Relaxed surfaces of La6WO12 (R-3)

Miller indices refer to the conventional cell with roughly a = 10.4 Å, c = 9.9 Å. A slab's termination, or an adsorbate's site, needn't be the most stable one. Unless it was free, the lattice is the bulk crystal's, which may come from another functional.

A (0001) slab (18 La, 36 O and 3 W atoms), relaxed in r2SCAN:
57
Lattice="10.3057 0 0 5.1529 8.925 0 0 0 24.3762" pbc="T T F"
O 1.606 0.374 8.004
O 9.179 1.203 8.004
O 4.674 7.347 8.004
O 11.602 4.328 8.262
O 8.253 5.639 8.262
O 11.063 7.883 8.262
La 9.457 3.699 8.732
La 12.68 6.34 8.732
La 8.781 7.811 8.732
W 0 0 8.878
La 6.803 0.994 9.114
La 2.613 2.537 9.114
La 6.043 5.394 9.114
O 4.372 1.016 9.483
O 7.24 3.278 9.483
O 3.847 4.631 9.483
O 10.784 1.613 10.063
O 6.311 7.704 10.063
O 13.822 8.533 10.063
O 9.752 4.412 11.127
O 11.914 6.24 11.127
O 9.25 7.198 11.127
O 6.541 1.242 11.44
O 2.958 2.639 11.44
O 5.959 5.044 11.44
La 4.338 0.715 11.984
La 7.517 3.4 11.984
La 3.603 4.81 11.984
W 10.306 5.95 12.188
La 11.12 2.26 12.392
La 6.703 7.09 12.392
La 13.094 8.501 12.392
O 2.195 0.336 12.936
O 8.917 1.733 12.936
O 4.346 6.856 12.936
O 11.361 4.702 13.249
O 8.697 5.66 13.249
O 10.859 7.488 13.249
O 4.674 1.362 14.314
O 6.789 3.367 14.314
O 3.995 4.196 14.314
O 11.087 1.959 14.893
O 6.459 7.269 14.893
O 13.372 8.622 14.893
La 2.54 0.438 15.262
La 8.656 1.981 15.262
La 4.262 6.506 15.262
W 5.153 2.975 15.498
La 11.831 4.089 15.644
La 7.932 5.56 15.644
La 11.155 8.201 15.644
O 9.549 4.017 16.114
O 12.358 6.261 16.114
O 9.01 7.572 16.114
O 6.28 1.772 16.372
O 3.547 2.601 16.372
O 5.631 4.553 16.372

A (0001) slab with OH added as an adsorbate (1 H, 18 La, 37 O and 3 W atoms, net moment 1 μB), relaxed in r2SCAN with the first 29 atoms held:
59
Lattice="10.3057 0 0 5.1529 8.925 0 0 0 24.3762" pbc="T T F"
O 1.606 0.374 6.754
O 9.179 1.203 6.754
O 4.674 7.347 6.754
O 11.602 4.328 7.012
O 8.253 5.639 7.012
O 11.063 7.883 7.012
La 9.457 3.699 7.482
La 12.68 6.34 7.482
La 8.781 7.811 7.482
W 0 0 7.628
La 6.803 0.994 7.864
La 2.613 2.537 7.864
La 6.043 5.394 7.864
O 4.372 1.016 8.233
O 7.24 3.278 8.233
O 3.847 4.631 8.233
O 10.784 1.613 8.813
O 6.311 7.704 8.813
O 13.822 8.533 8.813
O 9.752 4.412 9.877
O 11.914 6.24 9.877
O 9.25 7.198 9.877
O 6.541 1.242 10.19
O 2.958 2.639 10.19
O 5.959 5.044 10.19
La 4.338 0.715 10.734
La 7.517 3.4 10.734
La 3.603 4.81 10.734
W 10.306 5.95 10.938
La 11.111 2.288 11.119
La 6.732 7.083 11.119
La 13.074 8.478 11.12
O 2.159 0.337 11.728
O 8.933 1.701 11.729
O 4.364 6.885 11.728
O 11.401 4.739 11.981
O 8.71 5.607 11.982
O 10.807 7.503 11.981
O 4.682 1.344 13.073
O 6.788 3.377 13.068
O 3.978 4.189 13.071
O 11.172 2.115 13.527
O 6.55 7.112 13.524
O 13.192 8.615 13.526
La 2.336 0.373 14.097
La 8.808 1.831 14.096
La 4.312 6.712 14.095
W 5.154 2.973 14.24
La 11.981 4.139 14.339
La 7.905 5.408 14.342
La 11.032 8.301 14.341
O 9.604 3.978 14.838
O 12.361 6.323 14.841
O 8.949 7.54 14.846
O 6.285 1.772 15.124
O 3.547 2.591 15.123
O 5.626 4.553 15.123
O 5.153 8.922 15.33
H 15.452 8.921 16.291

A (0001) slab (18 La, 36 O and 3 W atoms), relaxed in HSE06+D4 with the first 29 atoms held:
57
Lattice="10.3057 0 0 5.1529 8.925 0 0 0 24.3762" pbc="T T F"
O 1.606 0.374 6.754
O 9.179 1.203 6.754
O 4.674 7.347 6.754
O 11.602 4.328 7.012
O 8.253 5.639 7.012
O 11.063 7.883 7.012
La 9.457 3.699 7.482
La 12.68 6.34 7.482
La 8.781 7.811 7.482
W 0 0 7.628
La 6.803 0.994 7.864
La 2.613 2.537 7.864
La 6.043 5.394 7.864
O 4.372 1.016 8.233
O 7.24 3.278 8.233
O 3.847 4.631 8.233
O 10.784 1.613 8.813
O 6.311 7.704 8.813
O 13.822 8.533 8.813
O 9.752 4.412 9.877
O 11.914 6.24 9.877
O 9.25 7.198 9.877
O 6.541 1.242 10.19
O 2.958 2.639 10.19
O 5.959 5.044 10.19
La 4.338 0.715 10.734
La 7.517 3.4 10.734
La 3.603 4.81 10.734
W 10.306 5.95 10.938
La 11.126 2.253 11.114
La 6.694 7.088 11.114
La 13.097 8.509 11.114
O 2.191 0.329 11.655
O 8.925 1.733 11.655
O 4.342 6.863 11.655
O 11.35 4.7 11.983
O 8.701 5.67 11.983
O 10.866 7.479 11.983
O 4.658 1.368 13.015
O 6.792 3.35 13.015
O 4.008 4.207 13.015
O 11.091 1.956 13.602
O 6.454 7.266 13.602
O 13.371 8.627 13.602
La 2.536 0.435 13.953
La 8.66 1.979 13.953
La 4.262 6.511 13.953
W 5.153 2.975 14.198
La 11.818 4.091 14.337
La 7.94 5.57 14.337
La 11.16 8.189 14.337
O 9.545 4.019 14.79
O 12.358 6.256 14.79
O 9.014 7.575 14.79
O 6.266 1.769 15.055
O 3.551 2.614 15.055
O 5.641 4.542 15.055
